Relaxed structures from a DFT study of S substituting for Al at the metastable form of the coincidence interface of RuAl(110) with O-terminated α-quartz SiO2(0001)

They can include metastable forms and reference structures, such as a clean host or a free molecule. Learned potentials proposed many of the starting structures, and made any amorphous part.

A periodic cell (Al65O72Ru66SSi30), relaxed in r2SCAN with the first 38 atoms held:
234
Lattice="0 8.4365 0 -14.9137 0 0 -0.3775 -0.368 24.6038" pbc="T T T"
Si -12.149 1.539 21.187
Si -7.109 1.477 21.15
Si -4.589 5.694 21.161
Si -9.642 5.775 21.164
Si -2.191 1.655 21.312
Si -14.53 5.957 21.252
O -5.841 2.028 22.003
O -3.254 6.054 22.018
O -13.243 0.809 22.143
O -10.845 1.827 22.109
O -10.687 4.999 22.146
O -5.65 5.104 22.238
O -13.221 6.101 22.187
O -8.434 6.204 22.179
O -8.008 0.705 22.294
O -0.905 1.721 22.322
O -3.345 1.263 22.426
O -0.666 5.483 22.448
Al -5.066 1.272 23.49
Al -14.29 1.354 23.508
Al -2.251 5.518 23.451
Ru -9.938 3.483 23.61
Ru -6.444 3.463 23.625
Al -11.145 5.762 23.739
Ru -9.379 7.643 23.668
Ru -12.75 7.711 23.694
Ru -3.587 7.673 23.72
Al -10.987 1.09 23.755
Al -8.199 1.656 23.828
Ru -0.695 3.489 23.822
Al -8.128 5.328 23.751
Al -14.022 5.457 23.793
Ru -6.732 7.784 23.785
Al -2.129 1.328 23.922
Ru -3.637 3.45 23.909
Al -5.231 5.747 23.873
Ru -0.716 7.587 23.914
Ru -12.616 3.34 23.998
Ru -6.239 1.721 1.111
Ru -12.241 1.822 1.062
Ru -3.238 5.914 1.114
Ru -9.239 5.964 1.144
Ru -0.334 6.014 1.148
Ru -9.257 1.734 1.191
Ru -0.239 1.708 1.206
Ru -3.331 1.766 1.193
Al -7.76 3.848 1.176
Ru -12.212 5.934 1.184
Ru -6.297 5.971 1.186
Al -10.734 8.056 1.167
Al -4.752 8.061 1.205
Al -1.734 3.824 1.299
Al -13.807 3.899 1.333
Al -10.632 3.882 1.321
Al -4.844 3.871 1.259
Al -13.647 8.069 1.268
Al -7.778 8.074 1.267
Al -1.854 8.11 1.287
Al -13.676 1.74 3.331
Al -7.729 1.729 3.304
Al -1.783 1.734 3.307
Al -10.756 1.754 3.308
Al -4.807 1.754 3.313
Ru -3.277 3.84 3.318
Ru -6.291 3.865 3.317
Al -13.716 5.969 3.311
Al -10.708 5.959 3.306
Al -7.792 5.981 3.309
Al -4.743 5.951 3.266
Al -1.795 5.965 3.293
Ru -12.202 8.069 3.317
Ru -9.261 8.088 3.324
Ru -6.25 8.064 3.323
Ru -3.3 8.075 3.322
Ru -0.283 8.071 3.326
Ru -9.217 3.84 3.355
Ru -0.293 3.846 3.381
Ru -12.218 3.86 3.354
Ru -3.287 1.737 5.414
Ru -0.275 1.745 5.425
Ru -9.259 1.756 5.448
Al -4.754 3.856 5.392
Ru -12.201 5.965 5.428
Ru -6.249 5.975 5.383
Ru -3.257 5.965 5.395
Ru -0.314 5.952 5.397
Al -13.712 8.064 5.437
Al -10.734 8.078 5.445
Al -7.754 8.084 5.429
Al -4.764 8.078 5.437
Al -1.783 8.079 5.418
Ru -12.215 1.741 5.465
Ru -6.249 1.746 5.451
Al -1.801 3.84 5.454
Al -13.672 3.855 5.482
Al -10.748 3.859 5.473
Al -7.744 3.857 5.455
Ru -9.254 5.968 5.46
Al -7.68 5.891 7.425
Al -13.772 5.967 7.42
Al -4.745 5.973 7.393
Al -1.798 1.75 7.463
Al -7.741 1.829 7.459
Ru -3.298 3.846 7.537
Ru -0.275 3.843 7.54
Ru -3.257 8.064 7.535
Ru -0.326 8.064 7.542
Al -13.713 1.738 7.564
Al -4.731 1.722 7.577
Al -10.757 1.753 7.571
Ru -6.203 3.828 7.559
Ru -9.219 3.86 7.631
Al -10.705 5.977 7.593
Al -1.781 5.953 7.562
Ru -12.227 8.037 7.57
Ru -9.213 8.071 7.619
Ru -12.189 3.903 7.685
Ru -6.3 8.066 7.656
S -7.8 -0.12 9.35
Al -1.782 3.979 9.485
Al -13.779 8.151 9.533
Al -4.566 8.212 9.629
Ru -9.23 1.668 9.691
Ru -6.3 1.701 9.748
Al -13.843 3.714 9.67
Al -4.771 3.717 9.68
Ru -7.644 4.09 9.68
Ru -12.5 5.896 9.685
Ru -3.417 5.931 9.664
Ru -5.917 6.003 9.681
Ru -8.899 6.195 9.729
Al -1.785 7.94 9.662
Al -10.957 8.081 9.69
Ru -0.456 1.723 9.76
Ru -12.244 1.762 9.815
Ru -3.114 1.778 9.811
Al -10.456 3.967 9.822
Ru -0.194 5.941 9.839
Ru -10.836 6.092 11.331
Ru -6.784 8.007 11.296
Al -7.729 2.636 11.645
Ru -12.121 3.616 11.646
Ru -9.236 8.105 11.559
Al -1.921 5.734 11.695
Al -13.917 1.309 11.83
Al -4.681 1.627 11.766
Al -1.348 2.7 11.834
Ru -10.611 1.929 11.878
Al -7.09 5.531 11.869
Al -13.526 6.376 12.124
O -5.175 0.128 12.647
O -2.208 4.088 12.69
O -14.4 8.133 12.763
O -7.209 4.106 12.91
O -13.47 4.733 12.959
O -12.009 6.797 13.043
O -10.292 0.338 13.142
O -8.859 2.404 13.065
O -14.837 2.473 13.076
O -4.429 2.701 13.105
O -1.763 6.777 13.071
O -6.823 6.721 13.2
Si -3.394 3.673 13.806
Si -0.761 7.772 13.795
Si -5.941 7.878 13.919
Si -13.973 3.579 13.978
Si -8.295 3.58 14.024
Si -11.217 7.788 14.034
O -1.61 0.601 14.371
O -4.139 4.961 14.41
O -9.404 4.634 14.515
O -6.895 0.537 14.625
O -12.813 2.819 14.843
O -12.27 0.256 14.855
O -2.61 2.937 15.012
O -14.908 4.383 15.022
O -10.23 7.035 15.073
O -14.954 7.056 15.058
O -4.941 7.325 15.057
O -7.488 3.034 15.298
Si -2.017 1.571 15.61
Si -9.592 5.712 15.724
Si -4.451 5.914 15.675
Si -12.231 1.594 15.752
Si -7.036 1.582 15.843
Si -14.6 5.724 15.877
O -10.713 1.853 16.27
O -13.043 5.811 16.295
O -0.688 1.921 16.447
O -8.143 5.974 16.383
O -3.091 6.141 16.514
O -3.105 0.936 16.627
O -5.623 1.777 16.58
O -5.602 5.303 16.644
O -8.198 1.073 16.832
O -10.589 5.162 16.877
O -13.15 1.318 17.051
O -0.574 5.623 17.208
Si -9.66 1.4 17.434
Si -7.005 5.498 17.439
Si -4.433 1.218 17.509
Si -12.04 5.477 17.519
Si -14.637 1.471 17.65
Si -2.101 5.678 17.697
O -10.109 0.024 18.146
O -4.878 -0.173 18.185
O -7.42 4.116 18.18
O -2.502 4.211 18.215
O -15.18 0.083 18.27
O -12.57 4.172 18.306
O -9.559 2.608 18.503
O -6.878 6.647 18.568
O -11.997 6.715 18.559
O -4.179 2.292 18.693
O -14.616 2.587 18.819
O -2.134 6.737 18.918
Si -8.501 3.565 19.266
Si -5.921 7.719 19.294
Si -11.054 7.813 19.283
Si -3.418 3.541 19.355
Si -13.567 3.637 19.459
Si -1.139 7.879 19.466
O -6.784 0.489 19.915
O -11.925 0.572 19.914
O -4.429 4.641 19.94
O -9.252 4.825 19.921
O -14.418 4.846 20.101
O -2.072 0.548 20.167
O -7.821 2.751 20.47
O -10.225 7.122 20.478
O -5.111 7.068 20.512
O -12.723 2.945 20.636
O -2.496 3.06 20.602
O -15.039 7.321 20.587

A periodic cell (Al65O72Ru66SSi30), relaxed in r2SCAN with the first 38 atoms held:
234
Lattice="0 8.4365 0 -14.9137 0 0 -0.3775 -0.368 24.6038" pbc="T T T"
Si -12.149 1.539 21.187
Si -7.109 1.477 21.15
Si -4.589 5.694 21.161
Si -9.642 5.775 21.164
Si -2.191 1.655 21.312
Si -14.53 5.957 21.252
O -5.841 2.028 22.003
O -3.254 6.054 22.018
O -13.243 0.809 22.143
O -10.845 1.827 22.109
O -10.687 4.999 22.146
O -5.65 5.104 22.238
O -13.221 6.101 22.187
O -8.434 6.204 22.179
O -8.008 0.705 22.294
O -0.905 1.721 22.322
O -3.345 1.263 22.426
O -0.666 5.483 22.448
Al -5.066 1.272 23.49
Al -14.29 1.354 23.508
Al -2.251 5.518 23.451
Ru -9.938 3.483 23.61
Ru -6.444 3.463 23.625
Al -11.145 5.762 23.739
Ru -9.379 7.643 23.668
Ru -12.75 7.711 23.694
Ru -3.587 7.673 23.72
Al -10.987 1.09 23.755
Al -8.199 1.656 23.828
Ru -0.695 3.489 23.822
Al -8.128 5.328 23.751
Al -14.022 5.457 23.793
Ru -6.732 7.784 23.785
Al -2.129 1.328 23.922
Ru -3.637 3.45 23.909
Al -5.231 5.747 23.873
Ru -0.716 7.587 23.914
Ru -12.616 3.34 23.998
Ru -6.239 1.719 1.111
Ru -12.248 1.82 1.059
Ru -3.236 5.911 1.119
Ru -9.244 5.961 1.143
Ru -9.26 1.732 1.188
Ru -0.245 1.708 1.207
Ru -3.335 1.763 1.193
Al -7.762 3.846 1.17
Ru -12.217 5.929 1.183
Ru -6.298 5.968 1.185
Ru -0.345 6.01 1.15
Al -10.743 8.054 1.158
Al -4.749 8.057 1.209
Al -1.742 3.82 1.306
Al -13.819 3.898 1.332
Al -10.636 3.878 1.317
Al -4.842 3.869 1.261
Al -13.659 8.065 1.268
Al -7.779 8.07 1.259
Al -1.855 8.111 1.286
Al -13.692 1.734 3.324
Al -10.766 1.748 3.304
Al -7.733 1.722 3.296
Al -4.805 1.746 3.312
Al -1.795 1.735 3.313
Ru -9.219 3.832 3.346
Ru -3.289 3.841 3.333
Ru -12.231 3.854 3.342
Ru -6.296 3.86 3.313
Al -10.723 5.949 3.307
Al -13.735 5.964 3.309
Al -7.79 5.977 3.304
Al -4.747 5.953 3.27
Al -1.797 5.957 3.325
Ru -12.213 8.06 3.306
Ru -9.273 8.079 3.301
Ru -6.258 8.06 3.311
Ru -3.29 8.069 3.325
Ru -0.298 8.066 3.336
Ru -0.305 3.843 3.386
Ru -12.238 1.726 5.444
Ru -3.304 1.736 5.428
Ru -0.288 1.731 5.431
Ru -9.256 1.758 5.435
Ru -6.259 1.755 5.444
Al -10.779 3.842 5.445
Al -4.769 3.854 5.411
Ru -9.259 5.935 5.436
Ru -12.236 5.955 5.427
Ru -6.257 5.957 5.387
Ru -3.283 5.967 5.424
Ru -0.3 5.957 5.438
Al -13.728 8.058 5.434
Al -10.744 8.063 5.41
Al -7.78 8.071 5.388
Al -4.754 8.069 5.401
Al -13.7 3.845 5.478
Al -7.74 3.85 5.458
Al -1.808 3.846 5.466
Al -1.792 8.068 5.452
Al -1.803 1.814 7.436
Ru -6.222 8.092 7.449
Al -10.774 1.738 7.545
Al -7.742 1.737 7.522
Al -10.754 5.943 7.528
Al -1.794 5.89 7.502
Al -13.751 5.957 7.516
Al -7.718 5.972 7.464
Al -4.757 5.981 7.469
Ru -12.247 8.051 7.534
Ru -9.289 8.056 7.513
Al -13.741 1.723 7.561
Al -4.755 1.741 7.602
Ru -12.235 3.845 7.637
Ru -9.236 3.839 7.571
Ru -6.242 3.845 7.589
Ru -3.332 3.845 7.573
Ru -0.28 3.834 7.581
Ru -3.234 8.093 7.618
Ru -0.368 8.066 7.654
Al -7.736 8.074 9.351
Al -1.812 3.921 9.512
S -1.819 7.989 9.484
Ru -7.772 3.932 9.633
Ru -6.192 5.992 9.604
Al -13.635 8.046 9.555
Al -10.858 8.045 9.647
Al -4.861 8.115 9.602
Ru -9.289 1.686 9.671
Al -13.835 3.796 9.733
Al -10.592 3.805 9.688
Al -4.773 3.861 9.722
Ru -12.284 5.886 9.738
Ru -9.187 5.98 9.715
Ru -3.272 6.072 9.659
Ru -3.135 1.641 9.778
Ru -0.437 1.635 9.791
Ru -12.282 1.731 9.794
Ru -6.272 1.757 9.786
Ru -0.296 6.037 9.802
Ru -10.677 5.827 11.591
Ru -9.166 8.028 11.574
Ru -6.855 8.229 11.56
Al -7.826 2.456 11.665
Ru -12.032 3.744 11.704
Al -1.856 5.649 11.747
Al -13.819 1.259 11.849
Al -4.671 1.615 11.784
Ru -10.765 1.747 11.803
Al -1.227 2.701 11.849
Al -7.132 5.632 11.856
Al -13.471 6.366 12.056
O -2.133 4.053 12.722
O -14.372 8.103 12.749
O -4.955 0.16 12.787
O -7.342 4.141 12.789
O -13.511 4.742 12.943
O -4.433 2.807 13.023
O -10.284 0.269 13.11
O -14.739 2.449 13.085
O -8.97 2.407 13.078
O -12.004 6.745 13.095
O -1.731 6.757 13.062
O -6.653 6.72 13.22
Si -3.373 3.675 13.804
Si -0.727 7.751 13.788
Si -13.94 3.591 13.998
Si -8.343 3.594 13.97
Si -5.811 7.895 13.972
Si -11.207 7.764 14.051
O -1.579 0.581 14.359
O -4.072 4.976 14.432
O -9.421 4.66 14.519
O -6.836 0.52 14.648
O -12.251 0.282 14.83
O -12.759 2.857 14.851
O -2.629 2.885 14.996
O -14.888 4.372 15.045
O -14.935 7.045 15.065
O -10.221 7.056 15.124
O -7.454 3.051 15.201
O -4.883 7.327 15.158
Si -2.009 1.537 15.603
Si -12.203 1.608 15.746
Si -9.57 5.722 15.744
Si -4.403 5.896 15.718
Si -7.006 1.62 15.811
Si -14.568 5.721 15.89
O -10.69 1.854 16.272
O -13.006 5.805 16.288
O -0.682 1.907 16.435
O -8.105 5.965 16.375
O -3.04 6.115 16.549
O -3.093 0.914 16.631
O -5.596 1.826 16.563
O -5.562 5.269 16.67
O -8.169 1.134 16.817
O -10.553 5.166 16.907
O -13.137 1.327 17.034
O -0.522 5.621 17.234
Si -9.632 1.413 17.434
Si -6.977 5.486 17.441
Si -4.426 1.23 17.497
Si -12.013 5.485 17.526
Si -14.622 1.475 17.639
Si -2.049 5.665 17.729
O -4.891 -0.151 18.178
O -10.067 0.033 18.152
O -7.412 4.109 18.179
O -2.451 4.199 18.247
O -15.155 0.09 18.275
O -12.549 4.189 18.323
O -9.557 2.613 18.512
O -11.981 6.739 18.545
O -6.862 6.638 18.568
O -4.159 2.299 18.685
O -14.602 2.601 18.797
O -2.098 6.733 18.939
Si -8.494 3.568 19.268
Si -5.918 7.723 19.293
Si -11.032 7.828 19.279
Si -3.406 3.543 19.361
Si -13.56 3.645 19.458
Si -1.115 7.89 19.473
O -6.79 0.484 19.918
O -11.909 0.585 19.907
O -4.421 4.646 19.934
O -9.244 4.83 19.921
O -14.421 4.85 20.098
O -2.059 0.558 20.16
O -7.816 2.755 20.474
O -10.221 7.124 20.479
O -5.102 7.071 20.508
O -12.732 2.944 20.641
O -2.502 3.065 20.621
O -15.022 7.334 20.6

A periodic cell (Al65O72Ru66SSi30), relaxed in r2SCAN with the first 38 atoms held:
234
Lattice="0 8.4365 0 -14.9137 0 0 -0.3775 -0.368 24.6038" pbc="T T T"
Si -12.149 1.539 21.187
Si -7.109 1.477 21.15
Si -4.589 5.694 21.161
Si -9.642 5.775 21.164
Si -2.191 1.655 21.312
Si -14.53 5.957 21.252
O -5.841 2.028 22.003
O -3.254 6.054 22.018
O -13.243 0.809 22.143
O -10.845 1.827 22.109
O -10.687 4.999 22.146
O -5.65 5.104 22.238
O -13.221 6.101 22.187
O -8.434 6.204 22.179
O -8.008 0.705 22.294
O -0.905 1.721 22.322
O -3.345 1.263 22.426
O -0.666 5.483 22.448
Al -5.066 1.272 23.49
Al -14.29 1.354 23.508
Al -2.251 5.518 23.451
Ru -9.938 3.483 23.61
Ru -6.444 3.463 23.625
Al -11.145 5.762 23.739
Ru -9.379 7.643 23.668
Ru -12.75 7.711 23.694
Ru -3.587 7.673 23.72
Al -10.987 1.09 23.755
Al -8.199 1.656 23.828
Ru -0.695 3.489 23.822
Al -8.128 5.328 23.751
Al -14.022 5.457 23.793
Ru -6.732 7.784 23.785
Al -2.129 1.328 23.922
Ru -3.637 3.45 23.909
Al -5.231 5.747 23.873
Ru -0.716 7.587 23.914
Ru -12.616 3.34 23.998
Ru -6.236 1.72 1.112
Ru -12.243 1.82 1.061
Ru -3.236 5.911 1.116
Ru -9.24 5.961 1.143
Ru -0.338 6.011 1.149
Ru -9.257 1.731 1.189
Ru -0.24 1.706 1.206
Ru -3.333 1.764 1.193
Al -7.758 3.845 1.171
Ru -12.212 5.928 1.183
Ru -6.295 5.968 1.187
Al -10.735 8.054 1.16
Al -4.749 8.058 1.205
Al -1.738 3.821 1.302
Al -13.812 3.897 1.331
Al -10.63 3.878 1.319
Al -4.84 3.87 1.264
Al -13.648 8.065 1.262
Al -7.774 8.071 1.264
Al -1.856 8.108 1.287
Al -13.683 1.735 3.33
Al -10.754 1.747 3.309
Al -7.728 1.719 3.295
Al -1.786 1.729 3.305
Al -4.801 1.752 3.323
Ru -9.211 3.832 3.35
Ru -3.277 3.839 3.329
Ru -12.221 3.853 3.345
Ru -6.294 3.86 3.317
Al -10.709 5.949 3.307
Al -4.741 5.947 3.276
Al -13.726 5.962 3.309
Al -7.786 5.979 3.302
Al -1.792 5.963 3.303
Ru -12.204 8.061 3.306
Ru -9.264 8.079 3.311
Ru -6.244 8.06 3.321
Ru -3.299 8.071 3.324
Ru -0.281 8.067 3.321
Ru -0.298 3.841 3.381
Ru -12.223 1.728 5.449
Ru -6.264 1.746 5.447
Ru -3.27 1.732 5.427
Ru -0.287 1.738 5.43
Ru -9.243 1.752 5.445
Al -4.76 3.848 5.399
Ru -12.218 5.949 5.418
Ru -9.24 5.938 5.444
Ru -0.308 5.945 5.419
Ru -6.258 5.964 5.387
Ru -3.248 5.968 5.412
Al -13.711 8.055 5.426
Al -10.74 8.061 5.416
Al -7.755 8.071 5.407
Al -4.75 8.074 5.433
Al -1.776 8.071 5.406
Al -13.687 3.842 5.474
Al -10.753 3.841 5.455
Al -7.739 3.848 5.47
Al -1.8 3.838 5.47
Al -4.751 5.911 7.383
Al -7.725 1.725 7.534
Al -1.796 1.745 7.509
Al -4.745 1.804 7.508
Al -13.744 5.948 7.474
Al -10.738 5.942 7.526
Al -7.689 5.98 7.483
Ru -9.272 8.05 7.507
Ru -0.323 8.054 7.52
Al -13.729 1.73 7.553
Al -10.756 1.734 7.557
Ru -12.21 3.849 7.635
Ru -9.211 3.838 7.615
Ru -0.284 3.84 7.554
Ru -6.239 3.852 7.594
Ru -3.306 3.851 7.561
Al -1.783 5.951 7.589
Ru -12.233 8.043 7.551
Ru -6.156 8.089 7.574
Ru -3.266 8.073 7.618
Al -7.819 8.049 9.383
S -4.668 8.171 9.433
Al -1.824 3.941 9.498
Al -13.746 8.074 9.528
Ru -6.078 6.075 9.634
Al -10.856 8.045 9.648
Ru -9.257 1.699 9.687
Al -13.782 3.756 9.69
Al -10.587 3.802 9.732
Al -4.801 3.809 9.723
Ru -7.709 3.949 9.665
Ru -12.319 5.892 9.714
Ru -9.172 5.953 9.71
Ru -3.418 6.047 9.671
Al -1.66 7.974 9.68
Ru -6.227 1.63 9.792
Ru -3.24 1.637 9.813
Ru -12.269 1.714 9.798
Ru -0.406 1.738 9.757
Ru -0.198 5.925 9.821
Ru -10.744 5.861 11.539
Ru -6.98 -0.147 11.595
Ru -9.241 8.003 11.625
Al -7.814 2.445 11.675
Ru -12.105 3.7 11.7
Al -1.894 5.707 11.691
Al -13.925 1.283 11.843
Ru -10.762 1.764 11.8
Al -1.408 2.618 11.809
Al -7.147 5.642 11.848
Al -4.669 1.637 11.864
Al -13.523 6.352 12.093
O -5.021 0.135 12.747
O -2.216 4.063 12.662
O -7.347 4.143 12.779
O -14.405 8.113 12.766
O -13.548 4.717 12.953
O -10.351 0.293 13.134
O -14.857 2.442 13.074
O -8.981 2.413 13.079
O -4.498 2.797 13.131
O -12.048 6.734 13.108
O -1.748 6.743 13.072
O -6.716 6.738 13.223
Si -3.392 3.703 13.809
Si -0.759 7.748 13.802
Si -14.028 3.563 13.984
Si -8.354 3.605 13.964
Si -5.848 7.897 13.97
Si -11.256 7.756 14.065
O -1.621 0.571 14.373
O -4.079 5.006 14.44
O -9.431 4.673 14.507
O -6.846 0.539 14.654
O -12.845 2.816 14.832
O -12.299 0.254 14.863
O -2.606 2.919 14.982
O -14.939 4.372 15.044
O -14.961 7.044 15.077
O -10.245 7.057 15.12
O -7.467 3.07 15.2
O -4.905 7.342 15.151
Si -2.032 1.556 15.601
Si -12.255 1.6 15.749
Si -9.59 5.725 15.74
Si -4.419 5.918 15.726
Si -7.034 1.637 15.815
Si -14.597 5.712 15.891
O -10.742 1.869 16.269
O -13.033 5.79 16.286
O -0.708 1.909 16.446
O -8.13 5.971 16.38
O -3.133 0.948 16.618
O -5.641 1.84 16.596
O -3.063 6.139 16.566
O -5.581 5.285 16.668
O -8.216 1.145 16.792
O -10.575 5.16 16.896
O -13.168 1.326 17.052
O -0.542 5.618 17.242
Si -9.673 1.423 17.421
Si -6.997 5.49 17.441
Si -4.456 1.238 17.505
Si -12.034 5.476 17.521
Si -14.653 1.473 17.651
Si -2.069 5.664 17.734
O -10.097 0.038 18.138
O -4.902 -0.157 18.173
O -7.426 4.108 18.174
O -2.478 4.192 18.233
O -15.187 0.084 18.276
O -12.568 4.178 18.317
O -9.577 2.617 18.508
O -11.994 6.729 18.544
O -6.878 6.638 18.573
O -4.18 2.291 18.704
O -14.626 2.593 18.816
O -2.112 6.715 18.96
Si -8.506 3.563 19.264
Si -5.924 7.718 19.292
Si -11.045 7.821 19.273
Si -3.415 3.537 19.362
Si -13.572 3.638 19.46
Si -1.131 7.879 19.482
O -6.79 0.482 19.921
O -11.917 0.576 19.912
O -4.425 4.642 19.94
O -9.248 4.825 19.925
O -14.424 4.848 20.101
O -2.073 0.548 20.17
O -7.824 2.747 20.467
O -10.222 7.12 20.469
O -5.104 7.068 20.505
O -12.733 2.942 20.638
O -2.498 3.063 20.615
O -15.024 7.334 20.602

A periodic cell (Al65O72Ru66SSi30), relaxed in r2SCAN with the first 38 atoms held:
234
Lattice="0 8.4365 0 -14.9137 0 0 -0.3775 -0.368 24.6038" pbc="T T T"
Si -12.149 1.539 21.187
Si -7.109 1.477 21.15
Si -4.589 5.694 21.161
Si -9.642 5.775 21.164
Si -2.191 1.655 21.312
Si -14.53 5.957 21.252
O -5.841 2.028 22.003
O -3.254 6.054 22.018
O -13.243 0.809 22.143
O -10.845 1.827 22.109
O -10.687 4.999 22.146
O -5.65 5.104 22.238
O -13.221 6.101 22.187
O -8.434 6.204 22.179
O -8.008 0.705 22.294
O -0.905 1.721 22.322
O -3.345 1.263 22.426
O -0.666 5.483 22.448
Al -5.066 1.272 23.49
Al -14.29 1.354 23.508
Al -2.251 5.518 23.451
Ru -9.938 3.483 23.61
Ru -6.444 3.463 23.625
Al -11.145 5.762 23.739
Ru -9.379 7.643 23.668
Ru -12.75 7.711 23.694
Ru -3.587 7.673 23.72
Al -10.987 1.09 23.755
Al -8.199 1.656 23.828
Ru -0.695 3.489 23.822
Al -8.128 5.328 23.751
Al -14.022 5.457 23.793
Ru -6.732 7.784 23.785
Al -2.129 1.328 23.922
Ru -3.637 3.45 23.909
Al -5.231 5.747 23.873
Ru -0.716 7.587 23.914
Ru -12.616 3.34 23.998
Ru -6.234 1.72 1.114
Ru -12.244 1.819 1.059
Ru -3.237 5.911 1.117
Ru -9.239 5.961 1.142
Ru -0.337 6.012 1.148
Ru -9.255 1.732 1.188
Ru -0.24 1.706 1.206
Ru -3.332 1.764 1.194
Al -7.758 3.846 1.17
Ru -12.213 5.93 1.183
Ru -6.295 5.968 1.187
Al -10.737 8.055 1.163
Al -4.748 8.058 1.206
Al -1.735 3.822 1.303
Al -13.811 3.897 1.333
Al -10.633 3.878 1.322
Al -4.84 3.869 1.261
Al -13.649 8.065 1.27
Al -7.774 8.071 1.263
Al -1.851 8.108 1.286
Al -13.685 1.734 3.331
Al -10.75 1.747 3.298
Al -7.724 1.718 3.297
Al -4.79 1.748 3.329
Al -1.794 1.733 3.306
Ru -9.206 3.832 3.349
Ru -3.278 3.841 3.328
Ru -6.289 3.857 3.316
Al -10.711 5.948 3.301
Al -13.725 5.963 3.311
Al -7.783 5.978 3.302
Al -4.738 5.951 3.27
Al -1.791 5.96 3.298
Ru -12.203 8.061 3.314
Ru -9.261 8.078 3.311
Ru -6.243 8.062 3.317
Ru -3.29 8.07 3.321
Ru -0.286 8.068 3.33
Ru -0.296 3.841 3.385
Ru -12.224 3.851 3.353
Ru -12.206 1.739 5.439
Ru -3.271 1.746 5.448
Ru -0.308 1.745 5.426
Ru -9.238 1.753 5.44
Al -4.758 3.853 5.4
Ru -12.209 5.935 5.424
Ru -9.243 5.935 5.439
Ru -0.32 5.949 5.416
Ru -6.245 5.958 5.378
Ru -3.251 5.96 5.409
Al -13.714 8.058 5.428
Al -10.733 8.06 5.424
Al -7.757 8.069 5.402
Al -4.732 8.075 5.417
Al -1.785 8.075 5.432
Ru -6.248 1.754 5.454
Al -13.689 3.842 5.493
Al -10.747 3.84 5.454
Al -7.736 3.849 5.471
Al -1.793 3.842 5.476
Al -13.727 1.661 7.431
Al -13.749 6.017 7.41
Al -4.737 5.979 7.43
Al -10.744 1.74 7.54
Al -7.724 1.737 7.532
Ru -3.311 3.851 7.537
Al -10.728 5.933 7.531
Al -7.684 5.963 7.465
Ru -9.268 8.044 7.521
Ru -6.196 8.087 7.476
Al -4.73 1.741 7.611
Al -1.772 1.762 7.569
Ru -9.23 3.842 7.608
Ru -6.224 3.845 7.58
Ru -0.247 3.855 7.607
Al -1.781 5.948 7.596
Ru -12.219 8.035 7.553
Ru -3.231 8.081 7.558
Ru -0.328 8.061 7.571
Ru -12.282 3.852 7.782
Al -7.707 8.051 9.354
Al -1.883 3.929 9.501
S -13.743 3.807 9.602
Ru -6.082 6.01 9.631
Al -13.762 8.047 9.55
Al -4.697 8.163 9.614
Ru -12.28 1.72 9.698
Ru -9.254 1.666 9.661
Ru -0.172 1.875 9.75
Al -4.789 3.793 9.724
Ru -7.705 3.945 9.662
Ru -12.31 5.891 9.694
Ru -9.124 5.987 9.693
Ru -3.38 5.983 9.696
Al -10.869 8.048 9.659
Al -1.748 8.023 9.688
Ru -6.269 1.717 9.802
Ru -15.039 5.825 9.795
Ru -3.143 1.757 9.861
Al -10.437 3.82 9.862
Ru -12.314 3.644 11.471
Ru -10.749 5.942 11.505
Ru -6.881 -0.171 11.562
Ru -9.18 8.041 11.574
Ru -10.869 1.693 11.738
Al -7.874 2.447 11.685
Al -1.856 5.668 11.692
Al -1.504 2.525 11.779
Al -13.887 1.266 11.939
Al -4.605 1.62 11.853
Al -7.031 5.616 11.879
Al -13.508 6.374 12.127
O -2.199 4.049 12.66
O -4.979 0.157 12.805
O -7.366 4.133 12.789
O -14.388 8.087 12.794
O -13.626 4.702 12.866
O -10.36 0.262 13.08
O -14.895 2.403 13.089
O -9.049 2.441 13.071
O -4.519 2.833 13.096
O -1.705 6.711 13.066
O -12.036 6.694 13.15
O -6.676 6.725 13.247
Si -3.397 3.707 13.79
Si -0.757 7.727 13.828
Si -14.051 3.558 13.942
Si -8.39 3.609 13.965
Si -5.837 7.904 13.994
Si -11.241 7.758 14.063
O -1.636 0.541 14.383
O -4.066 5.017 14.438
O -9.442 4.702 14.508
O -6.863 0.533 14.656
O -12.286 0.276 14.837
O -12.849 2.832 14.795
O -2.629 2.899 14.961
O -14.931 4.378 15.021
O -14.957 7.044 15.108
O -10.223 7.091 15.131
O -7.508 3.061 15.2
O -4.91 7.346 15.187
Si -2.049 1.548 15.596
Si -12.259 1.624 15.722
Si -9.58 5.748 15.746
Si -4.413 5.914 15.733
Si -7.054 1.636 15.814
Si -14.589 5.697 15.897
O -10.75 1.889 16.263
O -13.025 5.778 16.288
O -0.728 1.912 16.442
O -8.115 5.978 16.381
O -3.149 0.947 16.617
O -5.658 1.843 16.593
O -3.052 6.133 16.568
O -5.571 5.269 16.675
O -8.229 1.14 16.798
O -10.563 5.184 16.905
O -13.179 1.342 17.019
O -0.534 5.585 17.246
Si -9.688 1.429 17.418
Si -6.989 5.483 17.442
Si -4.472 1.24 17.501
Si -12.027 5.477 17.527
Si -14.658 1.48 17.636
Si -2.062 5.654 17.737
O -10.117 0.041 18.129
O -4.913 -0.155 18.171
O -7.433 4.102 18.168
O -2.482 4.187 18.238
O -15.179 0.089 18.272
O -12.554 4.176 18.323
O -9.587 2.617 18.511
O -6.871 6.623 18.583
O -12.004 6.728 18.552
O -4.192 2.291 18.702
O -14.622 2.6 18.802
O -2.098 6.714 18.956
Si -8.51 3.561 19.263
Si -5.926 7.715 19.295
Si -11.05 7.821 19.273
Si -3.424 3.534 19.363
Si -13.569 3.638 19.457
Si -1.122 7.883 19.477
O -6.795 0.476 19.924
O -11.919 0.577 19.913
O -4.431 4.643 19.939
O -9.247 4.824 19.926
O -14.422 4.848 20.1
O -2.066 0.55 20.168
O -7.823 2.745 20.464
O -10.22 7.12 20.465
O -5.098 7.072 20.507
O -12.739 2.94 20.64
O -2.507 3.061 20.617
O -15.019 7.335 20.601
